Relaxed structures from a DFT study of interstitial S inside the layer in free-standing monolayer WSSe (Janus 2H)

They can include metastable forms and reference structures, such as a clean host or a free molecule. Learned potentials proposed many of the starting structures, and made any amorphous part.

A slab (S37Se36W36, charge +2), relaxed in r2SCAN+rVV10:
109
Lattice="19.4011 0 0 -9.7005 16.8018 0 0 0 19" pbc="T T F"
Se 9.701 1.872 7.847
Se 0.001 1.99 7.799
Se 4.861 4.673 7.847
Se 8.089 4.665 7.847
Se 11.314 4.665 7.847
Se 14.542 4.673 7.847
Se -3.231 7.469 7.837
Se 0.001 7.476 7.836
Se 3.232 7.469 7.838
Se 6.468 7.456 7.847
Se 12.935 7.456 7.846
Se -4.826 10.239 7.85
Se 4.827 10.238 7.85
Se -1.608 10.263 7.836
Se 1.61 10.263 7.836
Se -6.36 13.007 7.798
Se 6.361 13.006 7.798
Se -3.196 13.062 7.85
Se 0 13.065 7.837
Se 3.197 13.062 7.85
Se -1.606 15.874 7.846
Se 1.608 15.874 7.846
Se 3.247 1.89 7.871
Se 6.476 1.872 7.856
Se 12.927 1.871 7.856
Se 16.156 1.89 7.871
Se -1.629 4.702 7.85
Se 1.631 4.702 7.85
Se 9.701 7.458 7.856
Se 8.071 10.245 7.871
Se 11.331 10.245 7.87
Se 9.701 12.983 7.927
Se -8.009 15.911 7.929
Se -4.823 15.868 7.87
Se 4.825 15.868 7.871
Se 8.012 15.91 7.927
W 9.701 0.007 9.55
W 0.001 5.627 9.546
W 3.248 5.619 9.548
W 6.474 5.597 9.55
W 12.929 5.597 9.55
W 16.155 5.619 9.548
W -1.613 8.403 9.54
W 1.614 8.403 9.54
W 4.842 8.38 9.548
W 14.56 8.38 9.547
W -3.21 11.188 9.546
W 0.001 11.198 9.54
W 3.211 11.188 9.546
W -1.594 14.004 9.547
W 1.595 14.004 9.547
W 3.314 0.046 9.594
W 6.492 0.002 9.559
W 12.91 0.002 9.558
W 16.09 0.045 9.594
W 0.001 0.339 9.615
W 4.865 2.821 9.559
W 8.091 2.804 9.551
W 11.311 2.804 9.551
W 14.537 2.82 9.559
W -1.611 2.854 9.567
W 1.613 2.854 9.567
W 9.701 5.593 9.551
W 8.074 8.379 9.559
W 11.328 8.379 9.559
W 9.702 11.11 9.594
W -6.417 11.179 9.566
W 6.418 11.178 9.566
W -7.79 13.832 9.614
W 7.79 13.831 9.614
W -4.806 13.97 9.566
W 4.806 13.97 9.566
S 9.7 14.935 9.69
S 3.256 1.919 11.101
S 6.483 1.875 11.086
S 9.702 1.871 11.084
S 12.92 1.875 11.086
S 16.147 1.919 11.101
S -1.629 4.722 11.085
S 1.631 4.722 11.085
S 4.861 4.683 11.086
S 8.088 4.665 11.085
S 11.315 4.665 11.084
S 14.542 4.683 11.086
S -3.225 7.472 11.081
S 0 7.483 11.078
S 3.226 7.472 11.081
S 6.459 7.451 11.086
S 9.701 7.45 11.086
S 12.943 7.451 11.086
S -4.809 10.229 11.084
S 4.81 10.229 11.085
S 8.05 10.223 11.101
S 11.353 10.223 11.101
S -1.603 10.261 11.078
S 1.604 10.261 11.078
S -3.179 13.053 11.084
S 0 13.059 11.08
S 3.18 13.052 11.084
S -4.793 15.86 11.101
S -1.598 15.869 11.086
S 1.599 15.869 11.086
S 4.795 15.86 11.1
S 0.001 2.06 11.202
S 9.701 12.92 11.168
S -6.299 12.972 11.201
S 6.3 12.971 11.201
S -7.954 15.942 11.168
S 7.956 15.942 11.167

A slab (S37Se36W36, charge +2), relaxed in r2SCAN+rVV10:
109
Lattice="19.4011 0 0 -9.7005 16.8018 0 0 0 19" pbc="T T F"
Se -7.822 15.717 7.538
Se 6.464 1.873 7.832
Se 9.71 1.875 7.826
Se 12.978 1.861 7.849
Se 14.577 4.631 7.849
Se 4.86 4.657 7.845
Se 8.095 4.664 7.828
Se 11.334 4.657 7.831
Se -1.618 4.843 7.764
Se 1.63 4.751 7.829
Se -3.254 7.507 7.817
Se 0.012 7.534 7.811
Se 3.253 7.482 7.817
Se 6.483 7.457 7.821
Se 9.709 7.459 7.828
Se 12.931 7.454 7.825
Se 4.847 10.243 7.817
Se -4.852 10.264 7.814
Se -1.622 10.281 7.8
Se 1.609 10.271 7.798
Se 8.097 10.264 7.844
Se 11.31 10.266 7.832
Se -6.433 13.024 7.846
Se 3.182 13.023 7.811
Se 6.401 13.014 7.829
Se -3.217 13.058 7.797
Se -0.015 13.065 7.8
Se 4.697 15.781 7.763
Se -4.796 15.86 7.847
Se -1.615 15.871 7.814
Se 1.572 15.865 7.817
Se 3.191 1.864 7.913
Se 0.041 2.023 7.891
Se 9.681 13.106 7.913
Se 7.969 15.754 7.891
Se 16.318 1.78 7.976
W 6.507 0.013 9.538
W 9.684 0.001 9.521
W 8.09 2.8 9.531
W 11.335 2.791 9.531
W 3.25 5.636 9.535
W 6.482 5.601 9.53
W 9.713 5.593 9.528
W 12.951 5.589 9.531
W -3.236 5.662 9.537
W 0.002 5.703 9.535
W -1.622 8.438 9.513
W 1.629 8.434 9.515
W 4.865 8.392 9.523
W 8.09 8.387 9.53
W 11.32 8.395 9.531
W 14.541 8.414 9.521
W -3.228 11.205 9.51
W -0.007 11.205 9.504
W 3.211 11.173 9.515
W 6.444 11.168 9.535
W 12.942 11.159 9.538
W 4.762 13.947 9.534
W -4.797 13.97 9.524
W -1.618 13.994 9.51
W 1.581 13.986 9.513
W 3.179 16.772 9.536
W 18.209 0.688 9.629
W 4.866 2.79 9.556
W 14.593 2.776 9.563
W 1.651 2.97 9.591
W -1.551 3.197 9.579
W 9.717 11.191 9.555
W 7.954 13.886 9.591
W -7.968 14.032 9.569
W 6.155 16.546 9.579
W -6.436 16.686 9.569
S -8.776 16.267 9.706
S 16.305 1.787 11.041
S -1.617 10.287 11.047
S -0.017 13.057 11.047
S 3.214 1.872 11.061
S 6.488 1.869 11.081
S 9.709 1.867 11.057
S 12.949 1.858 11.068
S 4.868 4.675 11.064
S 8.098 4.666 11.061
S 11.33 4.659 11.058
S 14.566 4.658 11.068
S 1.635 4.804 11.101
S -3.247 7.527 11.058
S 3.247 7.499 11.058
S 6.478 7.461 11.063
S 9.708 7.455 11.061
S 12.937 7.459 11.057
S 0.01 7.557 11.06
S 4.829 10.24 11.058
S 8.085 10.248 11.064
S 11.326 10.248 11.081
S -4.832 10.26 11.057
S 1.6 10.277 11.052
S -6.393 13.005 11.063
S -3.201 13.049 11.062
S 3.16 13.013 11.06
S 6.357 12.983 11.101
S 9.686 13.082 11.061
S -4.76 15.835 11.063
S 1.558 15.85 11.058
S -1.601 15.855 11.057
S 0.009 2.129 11.165
S -1.622 4.91 11.172
S 7.86 15.729 11.165
S 4.637 15.75 11.172
S -7.76 15.681 11.462

A slab (S37Se36W36, charge +2, net moment 2 μB), relaxed in r2SCAN+rVV10:
109
Lattice="19.4011 0 0 -9.7005 16.8018 0 0 0 19" pbc="T T F"
Se 9.699 1.865 7.733
Se 4.848 4.666 7.749
Se 8.082 4.667 7.733
Se 11.317 4.667 7.733
Se 14.55 4.666 7.749
Se -3.23 7.47 7.742
Se -0.001 7.465 7.745
Se 3.228 7.47 7.742
Se 6.466 7.468 7.749
Se 12.932 7.468 7.749
Se -1.62 10.269 7.745
Se 1.617 10.269 7.745
Se -0.001 13.063 7.742
Se -1.619 15.868 7.749
Se 1.617 15.868 7.749
Se -0.001 1.902 7.822
Se 3.221 1.868 7.83
Se 6.462 1.864 7.76
Se 12.937 1.864 7.76
Se 16.177 1.868 7.83
Se -1.622 4.671 7.785
Se 1.62 4.671 7.785
Se 9.699 7.472 7.76
Se -4.851 10.262 7.785
Se 4.848 10.262 7.785
Se 8.076 10.276 7.83
Se 11.322 10.276 7.83
Se -6.437 13.05 7.822
Se 6.435 13.05 7.822
Se -3.229 13.07 7.785
Se 3.227 13.07 7.785
Se -4.856 15.858 7.83
Se 4.853 15.858 7.83
Se 9.699 13.05 8.048
Se -8.069 15.877 8.048
Se 8.067 15.877 8.048
W 9.699 0.002 9.442
W 8.093 2.806 9.439
W 11.306 2.806 9.439
W 6.468 5.599 9.442
W 9.699 5.588 9.439
W 12.931 5.599 9.442
W -1.612 8.404 9.445
W 1.609 8.404 9.445
W -0.001 11.194 9.445
W 6.498 0.002 9.475
W 12.901 0.002 9.475
W 4.867 2.827 9.475
W 14.531 2.827 9.475
W -1.61 2.855 9.538
W 1.607 2.855 9.538
W -0.001 5.626 9.47
W 3.247 5.623 9.457
W 16.151 5.623 9.457
W 4.837 8.376 9.457
W 8.069 8.372 9.475
W 11.33 8.372 9.475
W 14.562 8.376 9.457
W -6.416 11.18 9.538
W -3.213 11.188 9.469
W 3.21 11.188 9.469
W 6.414 11.18 9.538
W -4.808 13.967 9.538
W -1.591 14.003 9.457
W 1.588 14.003 9.457
W 4.805 13.967 9.538
W 3.343 0.064 9.588
W 16.056 0.064 9.588
W 9.699 11.073 9.588
W -0.001 0.318 9.712
W -7.809 13.842 9.712
W 7.806 13.842 9.712
S 9.699 14.935 10.214
S 6.5 1.886 10.991
S 9.699 1.87 10.972
S 12.898 1.886 10.991
S -1.64 4.749 11.017
S 1.637 4.749 11.017
S 4.867 4.693 10.992
S 8.086 4.665 10.972
S 11.313 4.665 10.972
S 14.532 4.693 10.992
S 6.452 7.439 10.992
S 9.699 7.427 10.991
S 12.947 7.439 10.992
S -3.221 7.475 10.989
S -0.001 7.489 10.989
S 3.219 7.475 10.989
S -4.791 10.207 11.017
S 4.788 10.207 11.017
S -1.599 10.257 10.989
S 1.597 10.257 10.989
S -3.153 13.045 11.017
S 3.15 13.045 11.017
S -0.001 13.052 10.989
S -1.587 15.87 10.992
S 1.584 15.87 10.992
S 3.285 1.966 11.059
S 16.114 1.966 11.059
S 8.022 10.172 11.059
S 11.376 10.172 11.059
S -4.739 15.864 11.059
S 4.737 15.864 11.059
S -0.001 2.115 11.209
S -6.253 12.943 11.209
S 6.25 12.943 11.209
S 9.699 12.738 11.266
S -7.8 16.033 11.267
S 7.797 16.033 11.267

A slab (S37Se36W36), relaxed in r2SCAN+rVV10:
109
Lattice="19.4011 0 0 -9.7005 16.8018 0 0 0 19" pbc="T T F"
Se 6.452 1.858 7.72
Se 9.701 1.861 7.68
Se 12.95 1.858 7.719
Se 4.836 4.671 7.717
Se 8.079 4.67 7.68
Se 11.322 4.67 7.68
Se 14.566 4.672 7.717
Se -3.224 7.472 7.732
Se 0.001 7.459 7.745
Se 3.226 7.472 7.733
Se 6.457 7.478 7.718
Se 9.701 7.486 7.72
Se 12.946 7.478 7.717
Se -1.623 10.272 7.746
Se 1.625 10.272 7.746
Se 0.001 13.058 7.732
Se -1.62 15.854 7.717
Se 1.62 15.854 7.717
Se 3.205 1.862 7.834
Se 16.197 1.863 7.833
Se -1.607 4.643 7.796
Se 1.608 4.643 7.797
Se -4.865 10.288 7.797
Se 4.867 10.288 7.797
Se 8.074 10.295 7.834
Se 11.329 10.295 7.834
Se -3.258 13.072 7.797
Se 3.259 13.071 7.797
Se -4.868 15.845 7.834
Se 4.869 15.846 7.833
Se 0 1.828 7.915
Se -6.499 13.087 7.915
Se 6.501 13.087 7.915
Se 9.702 13.094 8.191
Se -8.106 15.855 8.19
Se 8.108 15.855 8.191
W 6.514 0.002 9.445
W 9.701 0.004 9.398
W 12.888 0.002 9.444
W 4.875 2.839 9.445
W 8.093 2.805 9.383
W 11.309 2.805 9.382
W 14.526 2.839 9.444
W -3.244 5.621 9.442
W 3.245 5.621 9.442
W 6.471 5.598 9.398
W 9.701 5.59 9.383
W 12.931 5.599 9.398
W -4.837 8.381 9.442
W -1.612 8.403 9.439
W 1.614 8.403 9.439
W 4.839 8.381 9.443
W 8.063 8.36 9.445
W 11.339 8.36 9.445
W 0.001 11.196 9.439
W -1.593 14.001 9.442
W 1.594 14.001 9.442
W 0.001 5.625 9.475
W -3.211 11.188 9.475
W 3.213 11.189 9.476
W 3.386 0.087 9.609
W 16.016 0.088 9.609
W -1.615 2.849 9.571
W 1.615 2.848 9.571
W 9.701 11.025 9.61
W -6.423 11.179 9.572
W 6.425 11.179 9.572
W -4.808 13.975 9.572
W 4.809 13.976 9.571
W 0 0.279 9.864
W -7.841 13.862 9.864
W 7.842 13.863 9.864
S 9.702 14.934 10.694
S 6.516 1.895 10.947
S 9.701 1.88 10.915
S 12.886 1.895 10.947
S 8.095 4.661 10.915
S 11.307 4.661 10.915
S 9.701 7.411 10.948
S 4.883 4.703 10.96
S 14.519 4.703 10.959
S -1.644 4.759 11.022
S 1.644 4.759 11.022
S 6.453 7.421 10.96
S 12.95 7.421 10.96
S -3.226 7.471 10.974
S 0.001 7.494 10.984
S 3.227 7.471 10.974
S -4.783 10.198 11.023
S 4.785 10.198 11.023
S -1.592 10.254 10.984
S 1.594 10.254 10.984
S -3.139 13.045 11.023
S 3.14 13.046 11.022
S 0.001 13.06 10.974
S -1.569 15.878 10.96
S 1.57 15.878 10.959
S 3.331 1.995 11.065
S 16.07 1.996 11.064
S 8.021 10.119 11.065
S 11.381 10.119 11.065
S -4.689 15.888 11.064
S 4.69 15.889 11.064
S 0 2.141 11.268
S 9.702 12.608 11.32
S -6.228 12.931 11.268
S 6.229 12.932 11.268
S -7.685 16.097 11.32
S 7.686 16.098 11.319

A slab (S37Se36W36), relaxed in r2SCAN+rVV10:
109
Lattice="19.4011 0 0 -9.7005 16.8018 0 0 0 19" pbc="T T F"
Se 15.678 1.613 7.506
Se 7.626 15.579 7.508
Se 4.491 15.663 7.866
Se 12.816 1.816 7.973
Se 11.309 4.663 8.042
Se 14.58 4.672 7.969
Se 12.945 7.47 8.023
Se -4.846 10.27 8.047
Se 8.078 10.263 8.04
Se 11.326 10.276 8.024
Se 3.104 12.96 8.05
Se 6.366 12.996 7.971
Se 9.722 13.091 7.971
Se 9.661 1.856 8.09
Se 0.41 2.1 8.089
Se -1.525 4.615 8.104
Se 8.095 4.676 8.121
Se -3.199 7.449 8.058
Se 0.032 7.456 8.126
Se 6.482 7.472 8.12
Se 9.707 7.47 8.061
Se -1.629 10.246 8.093
Se 1.581 10.226 8.114
Se 4.822 10.24 8.087
Se -0.072 13.027 8.096
Se -6.465 13.107 8.062
Se -3.258 13.068 8.095
Se 1.456 15.811 8.051
Se -4.844 15.901 8.13
Se -1.671 15.858 8.117
Se -8.082 15.973 8.111
Se 3.381 1.918 8.197
Se 6.501 1.887 8.158
Se 4.907 4.699 8.181
Se 1.736 4.767 8.194
Se 3.269 7.487 8.155
S 17.706 0.877 8.747
W 6.123 16.602 9.43
W 14.533 2.753 9.572
W 8.036 14.013 9.575
W 11.313 2.785 9.742
W 16.188 5.545 9.722
W 12.963 5.583 9.702
W 11.333 8.41 9.733
W 14.553 8.388 9.733
W 6.454 11.208 9.738
W 9.7 11.235 9.703
W 12.925 11.208 9.734
W 4.736 13.94 9.684
W 11.281 14.045 9.727
W 3.122 16.734 9.685
W 6.475 0.003 9.845
W 8.126 2.814 9.833
W 6.526 5.634 9.849
W 9.737 5.615 9.775
W -1.614 8.384 9.791
W 1.625 8.405 9.841
W 4.884 8.431 9.83
W 8.114 8.426 9.774
W -3.256 11.187 9.777
W -0.034 11.178 9.807
W 3.2 11.167 9.796
W -4.862 14.011 9.795
W -1.654 13.983 9.809
W 1.547 13.961 9.775
W -0.047 16.789 9.799
W 3.283 0.018 9.858
W 0.229 0.273 9.882
W 4.954 2.84 9.896
W -1.267 2.859 9.872
W 1.819 2.917 9.925
W 0.041 5.633 9.853
W 3.321 5.67 9.894
S 16.193 1.768 10.985
S 8.01 15.939 10.993
S 12.984 1.835 11.186
S 14.568 4.561 11.187
S 6.465 13.128 11.185
S 9.617 13.133 11.19
S 4.75 15.811 11.204
S 9.752 1.862 11.329
S 11.377 4.661 11.267
S -3.258 7.414 11.264
S 12.949 7.443 11.25
S 9.747 7.495 11.292
S -4.884 10.246 11.277
S -1.659 10.246 11.325
S 4.874 10.316 11.325
S 8.107 10.323 11.265
S 11.304 10.292 11.251
S -3.272 13.04 11.327
S -0.04 13.044 11.336
S 3.188 13.045 11.295
S -6.523 13.07 11.267
S 1.574 15.839 11.297
S 3.379 1.875 11.432
S 6.556 1.867 11.396
S -1.616 4.701 11.375
S 4.944 4.722 11.419
S 8.163 4.696 11.352
S 1.696 4.791 11.429
S -0.009 7.497 11.367
S 3.279 7.545 11.393
S 6.531 7.523 11.351
S 1.592 10.273 11.353
S -8.051 15.848 11.383
S -4.828 15.844 11.371
S -1.624 15.843 11.356
S 0.233 2.005 11.494

A slab (S37Se36W36, charge +1, net moment 1 μB), relaxed in r2SCAN+rVV10:
109
Lattice="19.4011 0 0 -9.7005 16.8018 0 0 0 19" pbc="T T F"
Se 9.701 1.867 7.735
Se 8.085 4.666 7.735
Se 11.317 4.666 7.735
Se -3.23 7.469 7.745
Se 0.001 7.466 7.747
Se 3.231 7.469 7.745
Se -1.617 10.268 7.747
Se 1.618 10.268 7.747
Se 0.001 13.064 7.745
Se 0.001 1.905 7.825
Se 3.225 1.868 7.831
Se 6.462 1.863 7.761
Se 12.94 1.863 7.761
Se 16.177 1.868 7.831
Se -1.619 4.67 7.786
Se 1.621 4.67 7.786
Se 4.851 4.668 7.75
Se 14.552 4.668 7.75
Se 6.466 7.467 7.75
Se 9.701 7.473 7.761
Se 12.936 7.467 7.75
Se -4.848 10.263 7.786
Se 4.85 10.263 7.786
Se 8.079 10.274 7.831
Se 11.324 10.274 7.831
Se -6.433 13.049 7.825
Se 6.434 13.049 7.826
Se -3.228 13.069 7.786
Se 3.23 13.069 7.786
Se -4.852 15.86 7.83
Se -1.615 15.867 7.75
Se 1.617 15.867 7.75
Se 4.854 15.86 7.831
Se 9.701 13.05 8.045
Se -8.068 15.877 8.045
Se 8.069 15.877 8.046
W 9.701 0.005 9.443
W 8.092 2.804 9.439
W 11.31 2.804 9.439
W 6.472 5.598 9.443
W 9.701 5.591 9.439
W 12.93 5.598 9.443
W -1.612 8.403 9.446
W 1.613 8.403 9.446
W 0.001 11.196 9.446
W 6.503 0.001 9.475
W 12.9 0.001 9.475
W 4.87 2.829 9.475
W 14.533 2.829 9.475
W -1.612 2.855 9.539
W 1.613 2.855 9.539
W -3.245 5.62 9.458
W 0.001 5.628 9.47
W 3.246 5.62 9.458
W -4.838 8.38 9.458
W 4.839 8.38 9.458
W 8.068 8.37 9.475
W 11.334 8.37 9.475
W -6.417 11.177 9.539
W -3.209 11.187 9.47
W 3.21 11.187 9.47
W 6.418 11.177 9.539
W -4.804 13.97 9.538
W -1.593 14.002 9.458
W 1.594 14.002 9.458
W 4.805 13.97 9.539
W 3.342 0.061 9.587
W 16.061 0.061 9.587
W 9.702 11.077 9.587
W 0.001 0.317 9.711
W -7.81 13.843 9.71
W 7.81 13.843 9.711
S 9.701 14.935 10.208
S 6.499 1.885 10.989
S 9.701 1.873 10.97
S 12.903 1.885 10.99
S -1.635 4.748 11.017
S 1.637 4.748 11.018
S 4.869 4.696 10.991
S 8.091 4.663 10.971
S 11.312 4.663 10.971
S 14.533 4.696 10.991
S 6.451 7.437 10.991
S 9.701 7.43 10.99
S 12.951 7.437 10.991
S -3.223 7.473 10.987
S 0 7.491 10.988
S 3.223 7.473 10.988
S -4.789 10.211 11.017
S 4.79 10.21 11.018
S -1.596 10.255 10.988
S 1.597 10.256 10.988
S -3.153 13.044 11.017
S 3.154 13.044 11.017
S 0 13.056 10.987
S -1.582 15.869 10.991
S 1.583 15.869 10.991
S 3.29 1.964 11.057
S 16.113 1.964 11.057
S 8.028 10.171 11.057
S 11.375 10.171 11.057
S -4.737 15.867 11.057
S 4.738 15.868 11.058
S 0.001 2.115 11.206
S -6.252 12.944 11.205
S 6.252 12.943 11.206
S 9.701 12.742 11.265
S -7.8 16.031 11.265
S 7.802 16.031 11.265

A slab (S37Se36W36, charge +2), relaxed in HSE06:
109
Lattice="19.3317 0 0 -9.6658 16.7417 0 0 0 19" pbc="T T F"
Se 9.664 1.865 7.838
Se -0.002 1.983 7.805
Se 8.057 4.648 7.838
Se 11.271 4.648 7.838
Se -1.626 4.684 7.844
Se 1.623 4.684 7.844
Se 4.841 4.655 7.84
Se 14.488 4.655 7.84
Se -3.222 7.441 7.828
Se -0.002 7.449 7.824
Se 3.219 7.441 7.828
Se 6.443 7.43 7.84
Se 12.885 7.43 7.84
Se -4.812 10.203 7.844
Se -1.606 10.227 7.824
Se 1.602 10.227 7.824
Se 4.809 10.202 7.844
Se -6.339 12.96 7.805
Se -3.188 13.016 7.844
Se -0.002 13.02 7.827
Se 3.185 13.016 7.844
Se 6.336 12.959 7.805
Se -1.604 15.818 7.839
Se 1.601 15.818 7.839
Se 3.231 1.88 7.872
Se 6.448 1.863 7.85
Se 12.881 1.863 7.85
Se 16.097 1.88 7.872
Se 9.664 7.434 7.851
Se 8.042 10.212 7.872
Se 11.287 10.212 7.872
Se 9.664 12.943 7.946
Se -4.812 15.811 7.871
Se 4.809 15.811 7.872
Se -7.989 15.85 7.946
Se 7.987 15.85 7.945
W 6.467 0.001 9.55
W 9.664 0.006 9.537
W 12.862 0.001 9.55
W 8.06 2.794 9.539
W 11.269 2.794 9.539
W -0.002 5.609 9.534
W 3.233 5.6 9.535
W 6.448 5.577 9.537
W 9.664 5.573 9.539
W 12.881 5.577 9.537
W 16.095 5.6 9.535
W 4.821 8.35 9.535
W -1.609 8.373 9.524
W 1.606 8.373 9.524
W 14.507 8.35 9.535
W -3.199 11.147 9.533
W 3.196 11.147 9.533
W -0.002 11.157 9.524
W -1.59 13.953 9.535
W 1.586 13.953 9.535
W 3.299 0.045 9.594
W 16.03 0.045 9.594
W -0.001 0.336 9.621
W -1.609 2.848 9.562
W 1.605 2.848 9.562
W 4.844 2.811 9.55
W 14.484 2.811 9.55
W 8.042 8.349 9.551
W 11.287 8.349 9.551
W -6.394 11.136 9.562
W 6.39 11.135 9.562
W 9.664 11.071 9.595
W -7.766 13.783 9.62
W 7.762 13.783 9.62
W -4.787 13.919 9.562
W 4.783 13.919 9.562
S 9.664 14.882 9.694
S 3.244 1.916 11.093
S 6.459 1.869 11.072
S 9.664 1.864 11.068
S 12.87 1.869 11.072
S 16.085 1.916 11.093
S 8.057 4.648 11.068
S 11.272 4.648 11.068
S -1.626 4.711 11.072
S 1.622 4.711 11.072
S 4.841 4.668 11.071
S 14.488 4.668 11.071
S -3.214 7.446 11.063
S 3.21 7.446 11.064
S 6.431 7.423 11.072
S 9.664 7.422 11.072
S 12.897 7.423 11.071
S -0.002 7.458 11.06
S -4.788 10.189 11.072
S -1.597 10.222 11.059
S 1.594 10.222 11.059
S 4.785 10.189 11.072
S 8.016 10.183 11.094
S 11.313 10.183 11.094
S -3.164 13.002 11.071
S -0.002 13.01 11.063
S 3.161 13.002 11.072
S -4.774 15.803 11.093
S -1.592 15.811 11.071
S 1.589 15.811 11.071
S 4.771 15.804 11.093
S -0.002 2.065 11.195
S -6.268 12.919 11.194
S 6.264 12.919 11.195
S 9.664 12.879 11.159
S -7.932 15.883 11.159
S 7.929 15.883 11.159

A slab (S37Se36W36, charge +1, net moment 1 μB), relaxed in HSE06:
109
Lattice="19.3317 0 0 -9.6658 16.7417 0 0 0 19" pbc="T T F"
Se 9.664 1.862 7.745
Se 8.053 4.651 7.745
Se 11.274 4.651 7.745
Se -0.002 1.902 7.838
Se 3.211 1.864 7.84
Se 6.436 1.858 7.772
Se 12.891 1.858 7.772
Se 16.116 1.864 7.84
Se -1.616 4.657 7.795
Se 1.612 4.657 7.795
Se 4.831 4.653 7.76
Se 14.497 4.653 7.76
Se -3.221 7.444 7.754
Se -0.002 7.442 7.756
Se 3.217 7.444 7.754
Se 6.44 7.441 7.76
Se 9.664 7.449 7.772
Se 12.887 7.441 7.76
Se -4.833 10.227 7.795
Se -1.613 10.232 7.756
Se 1.609 10.232 7.756
Se 4.828 10.227 7.795
Se 8.046 10.239 7.84
Se 11.281 10.239 7.84
Se -6.411 13.002 7.838
Se -3.218 13.023 7.795
Se -0.002 13.019 7.754
Se 3.214 13.023 7.795
Se 6.406 13.002 7.838
Se -4.837 15.804 7.84
Se -1.612 15.812 7.76
Se 1.607 15.812 7.76
Se 4.833 15.804 7.84
Se 9.664 13.009 8.062
Se -8.045 15.82 8.062
Se 8.041 15.82 8.063
W 9.664 0.006 9.449
W 8.06 2.796 9.445
W 11.267 2.796 9.445
W 6.446 5.579 9.449
W 9.664 5.573 9.445
W 12.881 5.579 9.449
W 6.477 0.002 9.481
W 12.851 0.002 9.481
W 4.849 2.822 9.481
W 14.479 2.822 9.481
W -1.61 2.85 9.544
W 1.606 2.85 9.544
W -3.236 5.602 9.463
W -0.002 5.611 9.475
W 3.231 5.602 9.463
W 8.036 8.342 9.481
W 11.291 8.342 9.481
W -4.823 8.352 9.463
W -1.609 8.375 9.451
W 1.604 8.375 9.451
W 4.819 8.352 9.463
W -6.394 11.136 9.544
W -3.199 11.148 9.475
W 3.195 11.148 9.475
W 6.389 11.136 9.544
W -0.002 11.158 9.451
W -4.786 13.921 9.544
W 4.781 13.921 9.544
W -1.59 13.953 9.463
W 1.585 13.953 9.463
W 3.327 0.064 9.59
W 16 0.063 9.59
W 9.664 11.038 9.59
W -0.002 0.318 9.72
W -7.783 13.794 9.719
W 7.778 13.794 9.72
S 9.664 14.883 10.198
S 6.473 1.88 10.991
S 9.664 1.868 10.973
S 12.854 1.88 10.991
S 8.058 4.648 10.973
S 11.269 4.648 10.973
S -1.632 4.735 11.019
S 1.628 4.735 11.019
S 4.848 4.682 10.993
S 14.479 4.681 10.993
S -3.213 7.448 10.989
S 3.209 7.448 10.989
S 6.425 7.412 10.993
S 9.664 7.406 10.991
S 12.902 7.412 10.993
S -0.002 7.467 10.99
S -4.772 10.174 11.019
S -1.592 10.22 10.99
S 1.587 10.22 10.99
S 4.768 10.174 11.019
S -3.142 12.997 11.019
S -0.002 13.01 10.989
S 3.138 12.997 11.019
S -1.579 15.813 10.993
S 1.574 15.813 10.993
S 3.276 1.959 11.059
S 16.052 1.958 11.059
S 7.997 10.135 11.059
S 11.331 10.135 11.059
S -4.723 15.813 11.059
S 4.719 15.813 11.059
S -0.002 2.12 11.207
S -6.222 12.893 11.207
S 6.218 12.893 11.207
S 9.664 12.705 11.255
S -7.782 15.972 11.255
S 7.778 15.972 11.255

A slab (S37Se36W36, charge -1, net moment 1 μB), relaxed in r2SCAN+rVV10:
109
Lattice="19.4011 0 0 -9.7005 16.8018 0 0 0 19" pbc="T T F"
Se 15.598 1.644 7.479
Se 7.607 15.487 7.48
Se 4.488 15.66 7.862
Se 12.777 1.827 8
Se 14.569 4.684 7.992
Se 6.355 12.953 7.999
Se 9.725 13.074 7.992
Se 9.648 1.857 8.148
Se 0.459 2.131 8.117
Se -1.514 4.623 8.129
Se 11.296 4.664 8.098
Se -3.197 7.459 8.091
Se 9.699 7.466 8.125
Se 12.939 7.471 8.069
Se -1.626 10.249 8.136
Se 4.816 10.227 8.148
Se -4.845 10.27 8.086
Se 8.071 10.25 8.098
Se 11.323 10.269 8.069
Se -0.073 13.026 8.14
Se 3.098 12.952 8.085
Se -6.456 13.103 8.091
Se -3.254 13.069 8.136
Se 1.449 15.809 8.086
Se -8.07 15.978 8.13
Se 6.501 1.89 8.225
Se 8.09 4.676 8.195
Se 0.038 7.461 8.174
Se 3.272 7.485 8.225
Se 6.478 7.467 8.195
Se 1.582 10.224 8.168
Se -4.837 15.903 8.175
Se -1.672 15.86 8.169
Se 3.398 1.926 8.256
Se 4.909 4.701 8.259
Se 1.751 4.779 8.255
S 17.751 0.91 8.586
W 6.157 16.623 9.365
W 14.512 2.747 9.571
W 8.02 13.995 9.571
W 12.963 5.582 9.744
W 16.19 5.553 9.743
W 9.699 11.234 9.744
W 4.742 13.942 9.696
W 11.287 14.043 9.744
W 3.127 16.737 9.696
W 11.301 2.783 9.796
W 9.737 5.615 9.841
W -1.616 8.388 9.833
W 8.114 8.425 9.841
W 11.334 8.41 9.785
W 14.554 8.389 9.771
W -3.256 11.188 9.818
W 3.198 11.171 9.847
W 6.445 11.196 9.795
W 12.926 11.209 9.771
W -4.861 14.008 9.833
W 1.55 13.963 9.812
W -0.045 16.786 9.848
W 3.284 0.01 9.896
W 6.476 -0.001 9.9
W 0.225 0.302 9.876
W -1.242 2.843 9.875
W 8.124 2.81 9.902
W 0.035 5.638 9.895
W 6.525 5.634 9.926
W 1.621 8.409 9.9
W 4.88 8.431 9.901
W -0.035 11.18 9.854
W -1.652 13.981 9.855
W 4.958 2.837 9.968
W 1.833 2.925 9.98
W 3.32 5.675 9.967
S 16.207 1.755 10.94
S 8.007 15.958 10.942
S 12.992 1.826 11.209
S 14.579 4.548 11.204
S 6.462 13.139 11.208
S 9.611 13.151 11.205
S 4.794 15.836 11.174
S 11.387 4.66 11.321
S -3.259 7.41 11.298
S 12.957 7.441 11.293
S -4.885 10.247 11.315
S 8.112 10.331 11.32
S 11.306 10.299 11.294
S -6.529 13.074 11.299
S 3.201 13.065 11.328
S 1.597 15.841 11.329
S 9.755 1.851 11.388
S -1.631 4.689 11.387
S 8.168 4.692 11.423
S -0.021 7.497 11.415
S 6.531 7.527 11.423
S 9.753 7.498 11.354
S -1.662 10.247 11.368
S 1.588 10.282 11.406
S 4.865 10.323 11.387
S -3.274 13.038 11.369
S -0.034 13.048 11.38
S -8.071 15.844 11.388
S -4.835 15.835 11.415
S -1.619 15.836 11.406
S 3.375 1.858 11.487
S 6.557 1.855 11.463
S 0.226 1.997 11.521
S 4.941 4.719 11.493
S 1.68 4.794 11.487
S 3.269 7.551 11.462
